Relaxed structures: Cmce FeSi2(010) on R3m KBrO3(11-20)

1 cell of FeSi2(010) on 3 of KBrO3(11-20), with [001] along [0001]; the film is strained by +4.3% and +3.1% in the plane and −1.6% along its normal. The learned potential PET-MAD placed the film on the substrate, for up to three pairs of terminations. DFT then relaxed up to 6 Å on each side of the interface, with the rest of the substrate held and the rest of the film rigid, and the same atoms of each slab alone.

The interface (21 Br, 48 Fe, 21 K, 63 O and 96 Si atoms), relaxed in r2SCAN+rVV10:
249
Lattice="4.9107 6.2914 0 -8.0603 6.2914 0 0 0 57.6" pbc="T T F"
O -5.917 4.865 6.575
O -1.593 4.865 6.575
O 2.73 4.865 6.575
Br -1.778 3.468 7.454
Br 2.545 3.468 7.454
Br -1.191 9.759 7.454
O -0.262 2.798 7.575
O -3.998 9.089 7.575
O 0.325 9.089 7.575
K -3.81 6.282 7.755
K 0.513 6.282 7.755
K 4.837 6.282 7.755
O -2.094 4.045 8.984
O 2.23 4.045 8.984
O -1.507 10.336 8.984
O -6.067 7.302 9.289
O -1.743 7.302 9.289
O 2.58 7.302 9.289
K 0.179 3.009 10.556
O -4.306 5.88 10.599
O 0.017 5.88 10.599
O 4.341 5.88 10.599
Br -5.928 6.272 10.595
Br -1.604 6.272 10.595
Br 2.72 6.272 10.595
K -3.557 9.3 10.556
K 0.766 9.3 10.556
O -6.097 7.272 11.918
O -1.773 7.272 11.918
O 2.55 7.272 11.918
O -2.067 4.126 12.238
O 2.257 4.126 12.238
O -1.48 10.417 12.238
O -0.27 2.724 13.554
Br -1.901 3.104 13.554
Br 2.423 3.104 13.554
K -3.849 6.147 13.554
K 0.475 6.147 13.554
K 4.798 6.147 13.554
O -4.007 9.015 13.554
O 0.317 9.015 13.554
Br -1.313 9.396 13.554
O -2.067 4.126 14.869
O 2.257 4.126 14.869
O -1.48 10.417 14.869
O -6.097 7.272 15.19
O -1.773 7.272 15.19
O 2.55 7.272 15.19
K 0.181 3.002 16.505
O -4.301 5.87 16.505
O 0.023 5.87 16.505
O 4.347 5.87 16.505
Br -5.931 6.25 16.505
Br -1.607 6.25 16.505
Br 2.717 6.25 16.505
K -3.556 9.293 16.505
K 0.768 9.293 16.505
O -6.097 7.272 17.821
O -1.773 7.272 17.821
O 2.55 7.272 17.821
O -2.067 4.126 18.141
O 2.257 4.126 18.141
O -1.48 10.417 18.141
O -0.27 2.724 19.457
Br -1.901 3.104 19.457
Br 2.423 3.104 19.457
K -3.849 6.147 19.457
K 0.475 6.147 19.457
K 4.798 6.147 19.457
O -4.007 9.015 19.457
O 0.317 9.015 19.457
Br -1.313 9.396 19.457
O -2.067 4.126 20.773
O 2.257 4.126 20.773
O -1.48 10.417 20.773
O -6.097 7.272 21.093
O -1.773 7.272 21.093
O 2.55 7.272 21.093
K 0.235 2.97 22.334
O -4.29 5.811 22.346
O 4.4 5.935 22.361
Br -5.895 6.273 22.415
Br -1.633 6.286 22.435
K 0.694 9.238 22.382
O -0.014 5.9 22.52
Br 2.816 6.437 22.511
K -3.428 9.433 22.478
O 2.882 7.678 23.612
O -1.856 7.313 23.726
O -5.922 7.378 23.658
O -1.551 10.6 24.225
O 2.586 5.068 24.755
O 0.58 9.094 25.06
K -0.013 0.33 25.264
K -3.866 6.123 25.253
Br -5.315 9.693 25.315
K 0.4 6.462 25.561
Br -0.861 9.838 25.621
O -1.859 5.053 26.709
O 0.368 2.75 26.903
O -5.501 7.365 26.942
O -2.708 11.095 27.154
O 3.097 6.551 27.259
Fe 2.277 3.026 27.665
Br -2.605 4.227 28.06
Si 2.53 5.307 28.104
Si -3.598 10.11 28.068
Si -0.033 2.188 28.336
Si -6.037 6.891 28.378
Fe 4.658 6.106 28.668
O -1.159 6.968 28.766
Si 1.27 3.979 29.677
Si -4.648 8.617 29.673
Si -0.406 5.827 29.773
Si -2.452 7.434 29.763
Fe -1.036 3.529 29.954
Fe 1.948 6.237 30.124
Fe -4.554 6.291 30.057
Fe -2.625 9.812 30.113
Si 1.772 8.566 30.331
Si -0.312 10.22 30.32
Si -0.943 1.099 30.406
Si -6.912 5.751 30.419
Fe 2.73 3.644 31.519
Fe -1.914 6.014 31.564
Si 0.413 2.797 31.72
Si -5.599 7.496 31.735
Si 0.406 6.91 31.768
Si -1.593 8.492 31.759
Si -2.036 3.741 32.052
Si -4.067 5.3 32.075
Si 2.885 5.908 32.132
Si -3.17 10.639 32.13
Fe 0.292 0.534 32.346
Fe 0.56 9.164 32.327
Si 1.498 4.19 33.488
Si -0.68 5.465 33.494
Si -2.73 7.077 33.492
Si -4.5 8.871 33.498
Fe -0.557 3.08 33.809
Fe -5.09 6.592 33.813
Fe 1.396 6.591 33.808
Fe -2.133 9.369 33.812
Si -2.932 2.576 34.129
Si -4.982 4.191 34.142
Si 3.761 7.093 34.132
Si -2.243 11.773 34.136
Fe 2.118 2.88 35.312
Fe -1.289 6.793 35.31
Si -1.575 4.317 35.527
Si 2.408 5.345 35.519
Si -3.613 5.919 35.52
Si -3.612 10.047 35.525
Si -0.051 2.201 35.887
Si -6.067 6.902 35.885
Si 0.881 7.464 35.884
Si -1.159 9.063 35.889
Fe -3.744 3.647 36.098
Fe 4.573 6.027 36.097
Si 1.305 3.945 37.276
Si -0.478 5.722 37.276
Si -2.529 7.338 37.269
Si -4.698 8.627 37.272
Fe -1.06 3.446 37.601
Fe -4.587 6.225 37.597
Fe 1.897 6.223 37.6
Fe -2.635 9.737 37.596
Si -0.952 1.045 37.93
Si -6.962 5.722 37.917
Si 1.787 8.628 37.924
Si -0.269 10.238 37.92
Fe 2.741 3.647 39.098
Fe -1.912 6.026 39.1
Si 0.417 2.774 39.308
Si 0.418 6.901 39.313
Si -5.605 7.463 39.315
Si -1.622 8.491 39.307
Si -2.037 3.756 39.673
Si -4.081 5.347 39.675
Si 2.871 5.917 39.677
Si -3.149 10.61 39.672
Fe 0.287 0.501 39.886
Fe 0.543 9.173 39.885
Si 1.501 4.193 41.057
Si -0.668 5.481 41.06
Si -2.725 7.091 41.064
Si -4.508 8.868 41.064
Fe -0.557 3.08 41.385
Fe -5.09 6.592 41.389
Fe 1.396 6.591 41.384
Fe -2.133 9.369 41.388
Si -2.932 2.576 41.705
Si -4.982 4.191 41.718
Si 3.761 7.093 41.708
Si -2.243 11.773 41.712
Fe 2.118 2.88 42.888
Fe -1.289 6.793 42.886
Si -1.575 4.317 43.103
Si 2.408 5.345 43.095
Si -3.613 5.919 43.096
Si -3.612 10.047 43.101
Si -0.051 2.201 43.463
Si -6.067 6.902 43.461
Si 0.881 7.464 43.46
Si -1.159 9.063 43.464
Fe -3.744 3.647 43.674
Fe 4.573 6.027 43.672
Si -2.529 7.338 44.845
Si -4.698 8.627 44.848
Si 1.305 3.945 44.852
Si -0.478 5.722 44.852
Fe -1.06 3.446 45.177
Fe -4.587 6.225 45.173
Fe 1.897 6.223 45.176
Fe -2.635 9.737 45.172
Si -0.96 1.036 45.5
Si -6.968 5.721 45.492
Si 1.796 8.626 45.478
Si -0.269 10.242 45.477
Fe -1.891 6.038 46.628
Fe 2.699 3.607 46.658
Si 0.434 2.792 46.904
Si 0.427 6.906 46.868
Si -5.6 7.506 46.903
Si -1.609 8.491 46.867
Si -2.04 3.774 47.21
Si -4.049 5.34 47.21
Si 2.817 5.842 47.222
Si -3.219 10.551 47.22
Fe 0.56 9.175 47.402
Fe 0.268 0.485 47.47
Si -0.676 5.463 48.575
Si -2.742 7.075 48.575
Si 1.511 4.172 48.739
Si -4.518 8.882 48.734
Fe -0.653 3.094 48.885
Fe -5.047 6.521 48.881
Fe 1.385 6.583 48.914
Fe -2.152 9.346 48.912
Si 3.616 7.18 49.063
Si -2.115 11.65 49.066
Si -2.929 2.605 49.233
Si -4.964 4.194 49.234
Fe -1.352 6.731 50.289
Si -1.618 4.401 50.611
Si -3.549 5.909 50.613
Si 0.775 7.547 50.901
Si -1.074 8.991 50.903
Fe -3.81 3.576 51.03

The strained slab of Cmce FeSi2(010) alone (48 Fe and 96 Si atoms), relaxed in r2SCAN+rVV10:
144
Lattice="4.9107 6.2914 0 -8.0603 6.2914 0 0 0 38.4" pbc="T T F"
Fe -5.851 9.045 7.576
Si 2.527 5.063 7.762
Si -3.688 9.914 7.763
Si 0.03 1.946 8.062
Si -6.103 6.733 8.063
Fe -3.399 12.186 8.352
Si 1.336 3.706 9.411
Si -4.715 8.428 9.411
Si -0.263 5.437 9.619
Si -2.648 7.3 9.62
Fe -0.948 3.238 9.793
Fe 1.943 6.019 9.765
Fe -4.614 6.1 9.795
Fe -2.619 9.58 9.766
Si 1.817 8.435 9.973
Si -0.244 10.044 9.973
Si -0.906 0.869 10.092
Si -6.923 5.566 10.093
Fe -1.874 5.835 11.163
Fe -5.293 9.755 11.249
Si 0.453 2.572 11.462
Si 0.497 6.77 11.452
Si -5.601 7.294 11.466
Si -1.539 8.364 11.454
Si -2.037 3.537 11.769
Si -4.061 5.112 11.77
Si 2.906 5.734 11.813
Si -3.127 10.446 11.815
Fe 0.595 8.995 12.043
Fe -7.752 6.611 12.063
Si 1.53 4.012 13.196
Si -0.642 5.29 13.188
Si -2.693 6.899 13.191
Si -4.466 8.69 13.204
Fe -0.528 2.894 13.517
Fe -5.061 6.406 13.521
Fe 1.424 6.405 13.516
Fe -2.104 9.183 13.52
Si -2.903 2.39 13.837
Si -4.954 4.005 13.85
Si 3.789 6.906 13.84
Si -2.215 11.587 13.844
Fe -1.26 6.607 15.018
Fe -5.914 8.985 15.02
Si -1.546 4.131 15.235
Si 2.436 5.159 15.227
Si -3.585 5.733 15.228
Si -3.584 9.861 15.233
Si -0.022 2.015 15.595
Si -6.039 6.716 15.593
Si 0.91 7.278 15.592
Si -1.13 8.877 15.596
Fe -3.715 3.461 15.806
Fe -3.459 12.133 15.804
Si 1.334 3.759 16.984
Si -0.449 5.536 16.984
Si -2.5 7.152 16.977
Si -4.67 8.44 16.98
Fe -1.031 3.26 17.309
Fe -4.558 6.039 17.305
Fe 1.926 6.037 17.308
Fe -2.606 9.551 17.304
Si -0.924 0.859 17.638
Si -6.933 5.536 17.625
Si 1.816 8.441 17.632
Si -0.241 10.052 17.628
Fe -1.884 5.84 18.808
Fe -5.291 9.753 18.805
Si 0.445 2.588 19.016
Si 0.446 6.715 19.021
Si -5.576 7.277 19.023
Si -1.594 8.305 19.015
Si -2.009 3.57 19.381
Si -4.053 5.161 19.383
Si 2.9 5.731 19.384
Si -3.12 10.423 19.38
Fe -7.745 6.606 19.594
Fe 0.571 8.987 19.592
Si 1.53 4.007 20.765
Si -0.64 5.295 20.767
Si -2.697 6.905 20.772
Si -4.48 8.682 20.772
Fe -0.528 2.894 21.093
Fe -5.061 6.406 21.097
Fe 1.424 6.405 21.091
Fe -2.104 9.183 21.096
Si -2.903 2.39 21.413
Si -4.954 4.005 21.426
Si 3.789 6.906 21.416
Si -2.215 11.587 21.42
Fe -1.26 6.607 22.593
Fe -5.914 8.985 22.596
Si -1.546 4.131 22.811
Si 2.436 5.159 22.803
Si -3.585 5.733 22.804
Si -3.584 9.861 22.809
Si -0.022 2.015 23.171
Si -6.039 6.716 23.169
Si 0.91 7.278 23.168
Si -1.13 8.877 23.172
Fe -3.715 3.461 23.382
Fe -3.459 12.133 23.38
Si 1.334 3.759 24.56
Si -0.449 5.536 24.56
Si -2.5 7.152 24.553
Si -4.67 8.44 24.555
Fe -1.031 3.26 24.884
Fe -4.558 6.039 24.881
Fe 1.926 6.037 24.884
Fe -2.606 9.551 24.879
Si -0.932 0.85 25.208
Si -6.94 5.535 25.199
Si 1.825 8.44 25.186
Si -0.24 10.056 25.185
Fe -1.863 5.852 26.336
Fe -5.333 9.712 26.366
Si 0.462 2.606 26.612
Si 0.456 6.72 26.576
Si -5.572 7.319 26.611
Si -1.58 8.305 26.574
Si -2.011 3.588 26.918
Si -4.021 5.154 26.917
Si 2.845 5.656 26.93
Si -3.19 10.365 26.928
Fe 0.588 8.989 27.109
Fe -7.764 6.59 27.177
Si -0.648 5.277 28.283
Si -2.713 6.888 28.283
Si 1.539 3.986 28.446
Si -4.49 8.696 28.442
Fe -0.624 2.907 28.592
Fe -5.019 6.335 28.588
Fe 1.414 6.397 28.622
Fe -2.123 9.16 28.62
Si 3.645 6.994 28.771
Si -2.087 11.464 28.774
Si -2.901 2.419 28.941
Si -4.935 4.008 28.942
Fe -1.323 6.545 29.997
Si -1.589 4.215 30.319
Si -3.521 5.723 30.321
Si 0.803 7.361 30.609
Si -1.046 8.805 30.611
Fe -3.782 3.39 30.738

The interface (21 Br, 48 Fe, 21 K, 63 O and 96 Si atoms), relaxed in r2SCAN+rVV10:
249
Lattice="4.9107 6.2914 0 -8.0603 6.2914 0 0 0 57.6" pbc="T T F"
O -5.917 4.865 6.524
O -1.593 4.865 6.524
O 2.73 4.865 6.524
Br -1.778 3.468 7.403
Br 2.545 3.468 7.403
Br -1.191 9.759 7.403
O -0.262 2.798 7.524
O -3.998 9.089 7.524
O 0.325 9.089 7.524
K -3.81 6.282 7.704
K 0.513 6.282 7.704
K 4.837 6.282 7.704
O -2.094 4.045 8.934
O 2.23 4.045 8.934
O -1.507 10.336 8.934
O -6.067 7.302 9.239
O -1.743 7.302 9.239
O 2.58 7.302 9.239
K 0.179 3.009 10.506
O -4.306 5.88 10.549
O 0.017 5.88 10.549
O 4.341 5.88 10.549
Br -5.928 6.272 10.544
Br -1.604 6.272 10.544
Br 2.72 6.272 10.544
K -3.557 9.3 10.506
K 0.766 9.3 10.506
O -6.097 7.272 11.867
O -1.773 7.272 11.867
O 2.55 7.272 11.867
O -2.067 4.126 12.187
O 2.257 4.126 12.187
O -1.48 10.417 12.187
O -0.27 2.724 13.503
Br -1.901 3.104 13.503
Br 2.423 3.104 13.503
K -3.849 6.147 13.503
K 0.475 6.147 13.503
K 4.798 6.147 13.503
O -4.007 9.015 13.503
O 0.317 9.015 13.503
Br -1.313 9.396 13.503
O -2.067 4.126 14.819
O 2.257 4.126 14.819
O -1.48 10.417 14.819
O -6.097 7.272 15.139
O -1.773 7.272 15.139
O 2.55 7.272 15.139
K 0.181 3.002 16.455
O -4.301 5.87 16.455
O 0.023 5.87 16.455
O 4.347 5.87 16.455
Br -5.931 6.25 16.455
Br -1.607 6.25 16.455
Br 2.717 6.25 16.455
K -3.556 9.293 16.455
K 0.768 9.293 16.455
O -6.097 7.272 17.77
O -1.773 7.272 17.77
O 2.55 7.272 17.77
O -2.067 4.126 18.091
O 2.257 4.126 18.091
O -1.48 10.417 18.091
O -0.27 2.724 19.407
Br -1.901 3.104 19.407
Br 2.423 3.104 19.407
K -3.849 6.147 19.407
K 0.475 6.147 19.407
K 4.798 6.147 19.407
O -4.007 9.015 19.407
O 0.317 9.015 19.407
Br -1.313 9.396 19.407
O -2.067 4.126 20.722
O 2.257 4.126 20.722
O -1.48 10.417 20.722
O -6.097 7.272 21.043
O -1.773 7.272 21.043
O 2.55 7.272 21.043
K 0.143 2.954 22.324
O 0.003 5.783 22.3
K -3.505 9.325 22.325
O -4.302 5.941 22.358
Br -5.938 6.27 22.366
Br -1.586 6.285 22.368
Br 2.685 6.288 22.389
K 0.833 9.345 22.401
O 4.309 5.912 22.451
O -1.595 7.354 23.636
O -6.135 7.293 23.669
O 2.493 7.338 23.674
O -1.16 10.409 23.907
O 2.002 4.003 24.008
O -2.168 4.2 24.434
O -3.934 9.153 25.039
K -3.768 6.341 25.075
K 0.299 5.892 25.176
K -0.15 0.365 25.376
Br 2.613 3.434 25.448
Br -1.468 9.932 25.521
Br -2.015 3.339 25.914
O -0.34 3.011 26.061
O 2.874 4.827 26.301
O -4.826 3.914 26.495
O -1.691 6.702 26.802
O -5.079 6.787 27.279
Si -0.974 7.478 28.017
Si -2.611 9.232 28.215
Fe -3.273 6.997 28.283
Fe -0.299 9.739 28.258
Si -5.395 5.966 28.619
Si -3.155 4.675 28.684
Fe 0.441 7.31 29.776
Fe -4.07 9.635 29.821
Si 0.115 5.013 30.004
Si 4.324 5.642 29.976
Si -1.877 6.394 29.982
Si -1.711 10.535 29.977
Si 1.815 2.619 30.239
Si 2.639 7.994 30.228
Si -4.241 7.364 30.319
Si 0.66 9.54 30.338
Fe -1.967 4.1 30.548
Fe -6.548 6.513 30.538
Si 3.079 4.405 31.692
Si 1.375 6.239 31.684
Si -0.73 7.825 31.713
Si -2.885 9.097 31.719
Fe 0.734 3.945 31.964
Fe -2.779 6.7 32.046
Fe 3.717 6.692 31.963
Fe -0.817 10.229 32.041
Si 0.862 1.538 32.315
Si -1.314 2.794 32.318
Si -5.141 6.213 32.34
Si -3.367 4.422 32.351
Fe -0.09 6.5 33.51
Fe -3.514 10.428 33.513
Si 2.215 3.252 33.716
Si 2.239 7.38 33.718
Si -3.812 7.961 33.732
Si 0.208 8.967 33.73
Si -0.227 4.235 34.085
Si -2.267 5.834 34.08
Si 4.682 6.396 34.082
Si -1.335 11.097 34.083
Fe -2.553 3.36 34.295
Fe -5.959 7.271 34.293
Si 3.313 4.671 35.468
Si 1.143 5.959 35.466
Si -0.908 7.575 35.472
Si -2.691 9.353 35.472
Fe 1.249 3.561 35.792
Fe -3.283 7.074 35.797
Fe 3.201 7.072 35.793
Fe -0.326 9.852 35.797
Si 0.665 1.285 36.113
Si -1.116 3.06 36.117
Si -3.173 4.67 36.12
Si -5.344 5.961 36.126
Fe 0.527 7.272 37.297
Fe -4.127 9.65 37.294
Si 0.237 4.807 37.503
Si 4.219 5.835 37.511
Si -1.804 6.396 37.51
Si -1.802 10.524 37.505
Si 1.763 2.688 37.868
Si -4.257 7.38 37.873
Si 2.695 7.951 37.871
Si 0.651 9.542 37.87
Fe -1.929 4.125 38.081
Fe -6.583 6.505 38.083
Si 3.122 4.43 39.26
Si 1.339 6.207 39.26
Si -0.718 7.817 39.256
Si -2.887 9.105 39.254
Fe 0.747 3.929 39.585
Fe -2.781 6.707 39.58
Fe 3.704 6.706 39.585
Fe -0.829 10.218 39.581
Si 0.857 1.524 39.908
Si -1.314 2.816 39.914
Si -3.365 4.43 39.901
Si -5.146 6.205 39.904
Fe -0.097 6.505 41.082
Fe -3.504 10.418 41.085
Si 2.227 3.251 41.297
Si 2.228 7.378 41.292
Si -3.793 7.953 41.291
Si 0.189 8.981 41.299
Si -0.227 4.235 41.661
Si -2.267 5.834 41.656
Si 4.682 6.396 41.657
Si -1.335 11.097 41.659
Fe -2.553 3.36 41.871
Fe -5.959 7.271 41.869
Si 3.313 4.671 43.044
Si 1.143 5.959 43.041
Si -0.908 7.575 43.048
Si -2.691 9.353 43.048
Fe 1.249 3.561 43.368
Fe -3.283 7.074 43.373
Fe 3.201 7.072 43.369
Fe -0.326 9.852 43.373
Si 0.665 1.285 43.689
Si -1.116 3.06 43.692
Si -3.173 4.67 43.696
Si -5.344 5.961 43.702
Fe 0.527 7.272 44.872
Fe -4.127 9.65 44.87
Si 0.237 4.807 45.079
Si 4.219 5.835 45.087
Si -1.804 6.396 45.085
Si -1.802 10.524 45.08
Si 1.763 2.688 45.444
Si -4.257 7.38 45.449
Si 2.695 7.951 45.447
Si 0.651 9.542 45.445
Fe -1.938 4.125 45.634
Fe -6.58 6.508 45.635
Si 3.129 4.424 46.817
Si 1.328 6.208 46.819
Si -0.706 7.843 46.822
Si -2.894 9.083 46.824
Fe 0.75 3.929 47.112
Fe 3.706 6.704 47.115
Fe -2.76 6.695 47.176
Fe -0.845 10.231 47.175
Si 0.85 1.524 47.459
Si -1.302 2.822 47.462
Si -3.391 4.41 47.464
Si -5.127 6.225 47.467
Fe -0.062 6.569 48.612
Fe -3.538 10.36 48.611
Si 2.254 3.262 48.833
Si 2.205 7.373 48.832
Si -3.832 7.987 48.908
Si 0.227 8.942 48.907
Si -0.161 4.285 49.189
Si -2.157 5.684 49.153
Si 4.62 6.353 49.192
Si -1.448 11.245 49.156
Fe -2.488 3.366 49.348
Fe -6.027 7.274 49.349
Si 3.302 4.713 50.565
Si 1.167 5.919 50.562
Fe 1.238 3.578 50.777
Fe 3.222 7.055 50.78
Si 0.591 1.338 51.067
Si -1.039 3.003 51.056

The strained slab of Cmce FeSi2(010) alone (48 Fe and 96 Si atoms), relaxed in r2SCAN+rVV10:
144
Lattice="4.9107 6.2914 0 -8.0603 6.2914 0 0 0 36" pbc="T T F"
Si -1.021 7.559 6.492
Si -2.591 9.273 6.493
Fe -3.283 7.022 6.766
Fe -0.329 9.81 6.767
Si -3.176 4.689 7.044
Si -5.347 5.852 7.044
Fe 0.448 7.268 8.188
Fe -4.06 9.565 8.187
Si 0.11 4.967 8.424
Si 4.338 5.574 8.424
Si -1.886 6.336 8.387
Si -1.726 10.497 8.388
Si 1.808 2.577 8.664
Si -4.291 7.309 8.73
Si 2.64 7.965 8.664
Si 0.678 9.524 8.731
Fe -1.959 4.059 8.97
Fe -6.564 6.483 8.97
Si 3.073 4.349 10.096
Si 1.375 6.192 10.096
Si -0.726 7.785 10.118
Si -2.886 9.048 10.118
Fe 0.736 3.897 10.381
Fe 3.711 6.644 10.379
Fe -2.786 6.657 10.454
Fe -0.826 10.176 10.455
Si 0.854 1.494 10.738
Si -1.316 2.755 10.738
Si -3.372 4.378 10.758
Si -5.15 6.163 10.757
Fe -0.093 6.454 11.921
Fe -3.52 10.378 11.921
Si 2.213 3.206 12.131
Si 2.235 7.334 12.131
Si -3.816 7.915 12.141
Si 0.204 8.918 12.14
Si -0.232 4.189 12.497
Si -2.272 5.788 12.493
Si 4.677 6.35 12.494
Si -1.34 11.051 12.495
Fe -2.558 3.313 12.707
Fe -5.964 7.224 12.705
Si 3.308 4.625 13.88
Si 1.138 5.913 13.878
Si -0.913 7.529 13.885
Si -2.696 9.306 13.884
Fe 1.244 3.514 14.204
Fe -3.288 7.028 14.209
Fe 3.196 7.026 14.206
Fe -0.331 9.806 14.21
Si 0.66 1.238 14.526
Si -1.121 3.013 14.529
Si -3.178 4.624 14.533
Si -5.349 5.915 14.539
Fe 0.522 7.226 15.709
Fe -4.132 9.604 15.706
Si 0.232 4.761 15.915
Si 4.214 5.789 15.924
Si -1.808 6.35 15.922
Si -1.807 10.478 15.917
Si 1.758 2.642 16.28
Si -4.262 7.334 16.285
Si 2.69 7.905 16.284
Si 0.647 9.496 16.282
Fe -1.933 4.079 16.493
Fe -6.588 6.459 16.495
Si 3.118 4.383 17.673
Si 1.335 6.161 17.672
Si -0.722 7.771 17.668
Si -2.892 9.059 17.666
Fe 0.742 3.882 17.997
Fe -2.786 6.66 17.992
Fe 3.699 6.66 17.997
Fe -0.834 10.172 17.994
Si 0.852 1.478 18.321
Si -1.319 2.77 18.326
Si -3.37 4.384 18.313
Si -5.151 6.159 18.317
Fe -0.102 6.458 19.494
Fe -3.509 10.371 19.497
Si 2.222 3.205 19.71
Si 2.223 7.332 19.705
Si -3.798 7.906 19.703
Si 0.184 8.935 19.712
Si -0.232 4.189 20.073
Si -2.272 5.788 20.068
Si 4.677 6.35 20.07
Si -1.34 11.051 20.071
Fe -2.558 3.313 20.283
Fe -5.964 7.224 20.281
Si 3.308 4.625 21.456
Si 1.138 5.913 21.454
Si -0.913 7.529 21.46
Si -2.696 9.306 21.46
Fe 1.244 3.514 21.78
Fe -3.288 7.028 21.785
Fe 3.196 7.026 21.782
Fe -0.331 9.806 21.785
Si 0.66 1.238 22.101
Si -1.121 3.013 22.105
Si -3.178 4.624 22.108
Si -5.349 5.915 22.114
Fe 0.522 7.226 23.285
Fe -4.132 9.604 23.282
Si 0.232 4.761 23.491
Si 4.214 5.789 23.499
Si -1.808 6.35 23.498
Si -1.807 10.478 23.493
Si 1.758 2.642 23.856
Si -4.262 7.334 23.861
Si 2.69 7.905 23.859
Si 0.647 9.496 23.858
Fe -1.943 4.079 24.046
Fe -6.585 6.462 24.048
Si 3.124 4.378 25.23
Si 1.323 6.162 25.231
Si -0.711 7.797 25.234
Si -2.899 9.037 25.236
Fe 0.745 3.883 25.524
Fe 3.701 6.658 25.527
Fe -2.765 6.649 25.588
Fe -0.85 10.185 25.587
Si 0.845 1.478 25.871
Si -1.306 2.776 25.874
Si -3.396 4.363 25.876
Si -5.132 6.179 25.879
Fe -0.067 6.523 27.024
Fe -3.543 10.314 27.023
Si 2.249 3.216 27.245
Si 2.2 7.326 27.245
Si -3.837 7.941 27.32
Si 0.223 8.896 27.319
Si -0.166 4.239 27.602
Si -2.162 5.637 27.565
Si 4.615 6.307 27.604
Si -1.453 11.199 27.569
Fe -2.493 3.32 27.76
Fe -6.032 7.228 27.761
Si 3.297 4.666 28.977
Si 1.162 5.873 28.975
Fe 1.233 3.532 29.189
Fe 3.217 7.008 29.192
Si 0.586 1.292 29.479
Si -1.044 2.957 29.468
